Relaxed structures from a DFT study of SiH2I2 adsorbed on Si-terminated tetragonal MoSi2(112)

They can include metastable forms and reference structures, such as a clean host or a free molecule. Learned potentials proposed many of the starting structures, and made any amorphous part.

A slab (H2I2Mo24Si61), relaxed in rev-vdW-DF2 with the first 48 atoms held:
89
Lattice="12.8556 0 0 -3.222 9.6417 0 0 0 27.5" pbc="T T F"
Si 3.178 3.18 6
Si 9.606 3.18 6
Si -0.039 6.394 6
Si 6.389 6.394 6
Si 3.172 9.608 6
Si 9.6 9.608 6
Si 5.609 2.397 6.673
Si 12.036 2.397 6.673
Si 2.392 5.611 6.673
Si 8.82 5.611 6.673
Si -0.825 8.825 6.673
Si 5.603 8.825 6.673
Mo 1.581 1.583 7.321
Mo 8.009 1.583 7.321
Mo 4.793 4.797 7.321
Mo 11.22 4.797 7.321
Mo 1.576 8.011 7.321
Mo 8.004 8.011 7.321
Si 3.982 0.769 7.968
Si 10.41 0.769 7.968
Si 0.765 3.983 7.968
Si 7.193 3.983 7.968
Si 3.977 7.197 7.968
Si 10.404 7.197 7.968
Si 3.196 3.199 8.641
Si 9.624 3.199 8.641
Si -0.02 6.413 8.641
Si 6.407 6.413 8.641
Si 3.191 9.627 8.641
Si 9.619 9.627 8.641
Mo 5.597 2.385 9.289
Mo 12.024 2.385 9.289
Mo 2.38 5.599 9.289
Mo 8.808 5.599 9.289
Mo -0.836 8.813 9.289
Mo 5.591 8.813 9.289
Si 1.57 1.571 9.937
Si 7.997 1.571 9.937
Si 4.781 4.785 9.937
Si 11.209 4.785 9.937
Si 1.564 7.999 9.937
Si 7.992 7.999 9.937
Si 4 0.787 10.609
Si 10.428 0.787 10.609
Si 0.784 4.001 10.609
Si 7.212 4.001 10.609
Si 3.995 7.215 10.609
Si 10.423 7.215 10.609
Mo 3.19 3.188 11.268
Mo 9.615 3.19 11.266
Mo -0.029 6.404 11.261
Mo 6.399 6.402 11.262
Mo 3.182 9.617 11.263
Mo 9.613 9.616 11.269
Si 12.028 2.41 11.83
Si 2.392 5.623 11.834
Si 5.601 8.832 11.85
Si 5.609 2.4 11.853
Si 8.82 5.615 11.856
Si -0.824 8.827 11.856
Si 1.602 1.567 12.711
Si 8.019 1.569 12.731
Si 4.81 4.782 12.723
Si 11.229 4.784 12.73
Si 1.588 8.001 12.73
Si 8.012 7.994 12.725
Mo 4.023 0.807 13.173
Mo 10.45 0.806 13.167
Mo 0.807 4.021 13.157
Mo 7.235 4.022 13.17
Mo -2.406 7.234 13.173
Mo 4.02 7.236 13.172
Si 0.012 6.361 13.85
Si 3.214 3.14 13.87
Si 9.651 3.143 13.868
Si 6.434 6.362 13.861
Si 3.216 9.576 13.863
Si 9.637 9.559 13.866
Si -0.551 2.263 14.282
Si 5.83 2.299 14.333
Si 2.621 5.495 14.297
Si 9.037 5.509 14.341
Si -0.599 8.717 14.34
Si 5.831 8.723 14.326
H -1.087 5.056 16.075
Si -0.582 4.64 17.412
I 12.06 2.182 17.558
I 1.766 5.354 17.626
H -1.335 5.216 18.556

A slab (H2I2Mo24Si61), relaxed in rev-vdW-DF2 with the first 48 atoms held:
89
Lattice="12.8556 0 0 -3.222 9.6417 0 0 0 27.5" pbc="T T F"
Si 3.178 3.18 6
Si 9.606 3.18 6
Si -0.039 6.394 6
Si 6.389 6.394 6
Si 3.172 9.608 6
Si 9.6 9.608 6
Si 5.609 2.397 6.673
Si 12.036 2.397 6.673
Si 2.392 5.611 6.673
Si 8.82 5.611 6.673
Si -0.825 8.825 6.673
Si 5.603 8.825 6.673
Mo 1.581 1.583 7.321
Mo 8.009 1.583 7.321
Mo 4.793 4.797 7.321
Mo 11.22 4.797 7.321
Mo 1.576 8.011 7.321
Mo 8.004 8.011 7.321
Si 3.982 0.769 7.968
Si 10.41 0.769 7.968
Si 0.765 3.983 7.968
Si 7.193 3.983 7.968
Si 3.977 7.197 7.968
Si 10.404 7.197 7.968
Si 3.196 3.199 8.641
Si 9.624 3.199 8.641
Si -0.02 6.413 8.641
Si 6.407 6.413 8.641
Si 3.191 9.627 8.641
Si 9.619 9.627 8.641
Mo 5.597 2.385 9.289
Mo 12.024 2.385 9.289
Mo 2.38 5.599 9.289
Mo 8.808 5.599 9.289
Mo -0.836 8.813 9.289
Mo 5.591 8.813 9.289
Si 1.57 1.571 9.937
Si 7.997 1.571 9.937
Si 4.781 4.785 9.937
Si 11.209 4.785 9.937
Si 1.564 7.999 9.937
Si 7.992 7.999 9.937
Si 4 0.787 10.609
Si 10.428 0.787 10.609
Si 0.784 4.001 10.609
Si 7.212 4.001 10.609
Si 3.995 7.215 10.609
Si 10.423 7.215 10.609
Mo 3.19 3.188 11.269
Mo 9.616 3.189 11.263
Mo -0.029 6.404 11.266
Mo 6.402 6.402 11.268
Mo 3.182 9.618 11.261
Mo 9.61 9.616 11.262
Si 2.384 5.624 11.83
Si 5.603 8.837 11.834
Si 5.609 2.399 11.856
Si 12.034 2.404 11.85
Si 8.821 5.614 11.853
Si -0.825 8.829 11.856
Si 1.589 1.566 12.725
Si 8.021 1.573 12.73
Si 4.813 4.781 12.711
Si 11.23 4.783 12.731
Si 1.584 7.998 12.73
Si 8.021 7.996 12.723
Mo 4.027 0.806 13.173
Mo 10.453 0.808 13.172
Mo 0.805 4.02 13.167
Mo 7.234 4.021 13.173
Mo -2.409 7.236 13.17
Mo 4.019 7.235 13.157
Si 3.222 9.575 13.849
Si 3.215 3.131 13.866
Si 9.65 3.149 13.863
Si 0.006 6.358 13.868
Si 6.426 6.354 13.871
Si 9.645 9.576 13.861
Si -0.592 2.296 14.326
Si 5.834 2.29 14.341
Si 2.661 5.477 14.282
Si 9.041 5.513 14.333
Si -0.609 8.724 14.341
Si 5.831 8.71 14.297
H 2.102 8.262 16.064
Si 2.611 7.862 17.404
I 2.434 5.402 17.564
I 4.946 8.615 17.622
H 1.844 8.433 18.543

A slab (H2I2Mo24Si61), relaxed in rev-vdW-DF2 with the first 48 atoms held:
89
Lattice="12.8556 0 0 -3.222 9.6417 0 0 0 27.5" pbc="T T F"
Si 3.178 3.18 6
Si 9.606 3.18 6
Si -0.039 6.394 6
Si 6.389 6.394 6
Si 3.172 9.608 6
Si 9.6 9.608 6
Si 5.609 2.397 6.673
Si 12.036 2.397 6.673
Si 2.392 5.611 6.673
Si 8.82 5.611 6.673
Si -0.825 8.825 6.673
Si 5.603 8.825 6.673
Mo 1.581 1.583 7.321
Mo 8.009 1.583 7.321
Mo 4.793 4.797 7.321
Mo 11.22 4.797 7.321
Mo 1.576 8.011 7.321
Mo 8.004 8.011 7.321
Si 3.982 0.769 7.968
Si 10.41 0.769 7.968
Si 0.765 3.983 7.968
Si 7.193 3.983 7.968
Si 3.977 7.197 7.968
Si 10.404 7.197 7.968
Si 3.196 3.199 8.641
Si 9.624 3.199 8.641
Si -0.02 6.413 8.641
Si 6.407 6.413 8.641
Si 3.191 9.627 8.641
Si 9.619 9.627 8.641
Mo 5.597 2.385 9.289
Mo 12.024 2.385 9.289
Mo 2.38 5.599 9.289
Mo 8.808 5.599 9.289
Mo -0.836 8.813 9.289
Mo 5.591 8.813 9.289
Si 1.57 1.571 9.937
Si 7.997 1.571 9.937
Si 4.781 4.785 9.937
Si 11.209 4.785 9.937
Si 1.564 7.999 9.937
Si 7.992 7.999 9.937
Si 4 0.787 10.609
Si 10.428 0.787 10.609
Si 0.784 4.001 10.609
Si 7.212 4.001 10.609
Si 3.995 7.215 10.609
Si 10.423 7.215 10.609
Mo 3.188 3.189 11.262
Mo 9.619 3.19 11.272
Mo -0.028 6.401 11.261
Mo 6.399 6.404 11.262
Mo 3.183 9.616 11.26
Mo 9.611 9.618 11.262
Si 5.604 2.404 11.842
Si 8.815 5.626 11.825
Si -0.822 8.834 11.849
Si 12.039 2.398 11.854
Si 2.392 5.617 11.853
Si 5.603 8.829 11.857
Si 1.591 1.57 12.732
Si 8.02 1.567 12.727
Si 4.8 4.784 12.732
Si 11.241 4.786 12.715
Si 1.585 7.996 12.731
Si 8.012 7.999 12.739
Mo 4.024 0.807 13.172
Mo 10.453 0.805 13.169
Mo 0.805 4.021 13.169
Mo 7.234 4.023 13.162
Mo -2.407 7.235 13.164
Mo 4.019 7.235 13.17
Si 9.642 3.135 13.873
Si 3.219 3.151 13.861
Si 0.005 6.364 13.86
Si 6.432 6.36 13.861
Si 3.221 9.572 13.855
Si 9.644 9.578 13.861
Si -0.613 2.305 14.336
Si 5.844 2.288 14.304
Si 2.603 5.517 14.335
Si 9.059 5.492 14.281
Si -0.616 8.728 14.326
Si 5.82 8.722 14.346
H 5.994 4.083 16.94
I 8.222 1.726 17.269
I 8.732 5.734 17.459
Si 7.157 3.857 17.839
H 6.8 3.877 19.282

A slab (H2I2Mo24Si61), relaxed in rev-vdW-DF2 with the first 48 atoms held:
89
Lattice="12.8556 0 0 -3.222 9.6417 0 0 0 27.5" pbc="T T F"
Si 3.178 3.18 6
Si 9.606 3.18 6
Si -0.039 6.394 6
Si 6.389 6.394 6
Si 3.172 9.608 6
Si 9.6 9.608 6
Si 5.609 2.397 6.673
Si 12.036 2.397 6.673
Si 2.392 5.611 6.673
Si 8.82 5.611 6.673
Si -0.825 8.825 6.673
Si 5.603 8.825 6.673
Mo 1.581 1.583 7.321
Mo 8.009 1.583 7.321
Mo 4.793 4.797 7.321
Mo 11.22 4.797 7.321
Mo 1.576 8.011 7.321
Mo 8.004 8.011 7.321
Si 3.982 0.769 7.968
Si 10.41 0.769 7.968
Si 0.765 3.983 7.968
Si 7.193 3.983 7.968
Si 3.977 7.197 7.968
Si 10.404 7.197 7.968
Si 3.196 3.199 8.641
Si 9.624 3.199 8.641
Si -0.02 6.413 8.641
Si 6.407 6.413 8.641
Si 3.191 9.627 8.641
Si 9.619 9.627 8.641
Mo 5.597 2.385 9.289
Mo 12.024 2.385 9.289
Mo 2.38 5.599 9.289
Mo 8.808 5.599 9.289
Mo -0.836 8.813 9.289
Mo 5.591 8.813 9.289
Si 1.57 1.571 9.937
Si 7.997 1.571 9.937
Si 4.781 4.785 9.937
Si 11.209 4.785 9.937
Si 1.564 7.999 9.937
Si 7.992 7.999 9.937
Si 4 0.787 10.609
Si 10.428 0.787 10.609
Si 0.784 4.001 10.609
Si 7.212 4.001 10.609
Si 3.995 7.215 10.609
Si 10.423 7.215 10.609
Mo 3.19 3.189 11.261
Mo 9.616 3.188 11.26
Mo -0.026 6.403 11.264
Mo 6.398 6.403 11.261
Mo 3.183 9.618 11.262
Mo 9.611 9.619 11.262
Si 8.817 5.62 11.838
Si -0.823 8.834 11.845
Si 5.609 2.405 11.851
Si 12.037 2.402 11.856
Si 2.393 5.615 11.853
Si 5.605 8.829 11.854
Si 1.59 1.573 12.731
Si 8.019 1.571 12.729
Si 4.802 4.787 12.735
Si 11.232 4.784 12.733
Si 1.586 7.999 12.729
Si 8.012 7.999 12.74
Mo 4.024 0.807 13.168
Mo 10.452 0.808 13.167
Mo 0.808 4.02 13.167
Mo 7.236 4.023 13.17
Mo -2.407 7.237 13.155
Mo 4.018 7.236 13.169
Si 9.653 3.149 13.855
Si 3.221 3.156 13.857
Si 0.001 6.365 13.865
Si 6.432 6.371 13.859
Si 3.216 9.581 13.858
Si 9.642 9.577 13.863
Si -0.614 2.304 14.342
Si 5.818 2.306 14.328
Si 2.587 5.528 14.335
Si 9.042 5.515 14.301
Si -0.627 8.736 14.318
Si 5.804 8.74 14.338
H -1.258 8.186 16.885
I 8.388 8.101 17.294
I 11.091 5.022 17.353
Si -2.162 7.411 17.789
H -1.881 7.674 19.225

A slab (H2I2Mo24Si61), relaxed in rev-vdW-DF2 with the first 48 atoms held:
89
Lattice="12.8556 0 0 -3.222 9.6417 0 0 0 27.5" pbc="T T F"
Si 3.178 3.18 6
Si 9.606 3.18 6
Si -0.039 6.394 6
Si 6.389 6.394 6
Si 3.172 9.608 6
Si 9.6 9.608 6
Si 5.609 2.397 6.673
Si 12.036 2.397 6.673
Si 2.392 5.611 6.673
Si 8.82 5.611 6.673
Si -0.825 8.825 6.673
Si 5.603 8.825 6.673
Mo 1.581 1.583 7.321
Mo 8.009 1.583 7.321
Mo 4.793 4.797 7.321
Mo 11.22 4.797 7.321
Mo 1.576 8.011 7.321
Mo 8.004 8.011 7.321
Si 3.982 0.769 7.968
Si 10.41 0.769 7.968
Si 0.765 3.983 7.968
Si 7.193 3.983 7.968
Si 3.977 7.197 7.968
Si 10.404 7.197 7.968
Si 3.196 3.199 8.641
Si 9.624 3.199 8.641
Si -0.02 6.413 8.641
Si 6.407 6.413 8.641
Si 3.191 9.627 8.641
Si 9.619 9.627 8.641
Mo 5.597 2.385 9.289
Mo 12.024 2.385 9.289
Mo 2.38 5.599 9.289
Mo 8.808 5.599 9.289
Mo -0.836 8.813 9.289
Mo 5.591 8.813 9.289
Si 1.57 1.571 9.937
Si 7.997 1.571 9.937
Si 4.781 4.785 9.937
Si 11.209 4.785 9.937
Si 1.564 7.999 9.937
Si 7.992 7.999 9.937
Si 4 0.787 10.609
Si 10.428 0.787 10.609
Si 0.784 4.001 10.609
Si 7.212 4.001 10.609
Si 3.995 7.215 10.609
Si 10.423 7.215 10.609
Mo 3.19 3.188 11.268
Mo 9.615 3.19 11.266
Mo -0.03 6.404 11.261
Mo 6.399 6.402 11.263
Mo 3.183 9.617 11.263
Mo 9.613 9.616 11.269
Si 12.028 2.41 11.83
Si 2.392 5.623 11.834
Si 5.609 2.4 11.853
Si 8.82 5.615 11.856
Si -0.824 8.827 11.856
Si 5.601 8.832 11.85
Si 1.602 1.567 12.711
Si 8.019 1.569 12.731
Si 4.81 4.782 12.723
Si 11.229 4.784 12.73
Si 1.588 8.001 12.73
Si 8.012 7.994 12.725
Mo 4.023 0.807 13.173
Mo 10.45 0.806 13.167
Mo 0.807 4.021 13.157
Mo 7.235 4.022 13.17
Mo -2.406 7.234 13.173
Mo 4.02 7.236 13.172
Si 0.011 6.361 13.849
Si 3.214 3.14 13.871
Si 9.651 3.143 13.868
Si 6.434 6.362 13.861
Si 3.216 9.576 13.863
Si 9.638 9.558 13.866
Si -0.549 2.261 14.281
Si 5.83 2.299 14.333
Si 2.621 5.495 14.297
Si 9.037 5.509 14.341
Si -0.598 8.716 14.34
Si 5.83 8.724 14.326
H -1.103 5.041 16.068
Si -0.593 4.637 17.407
I 12.087 2.177 17.562
I 1.744 5.389 17.619
H -1.356 5.207 18.548
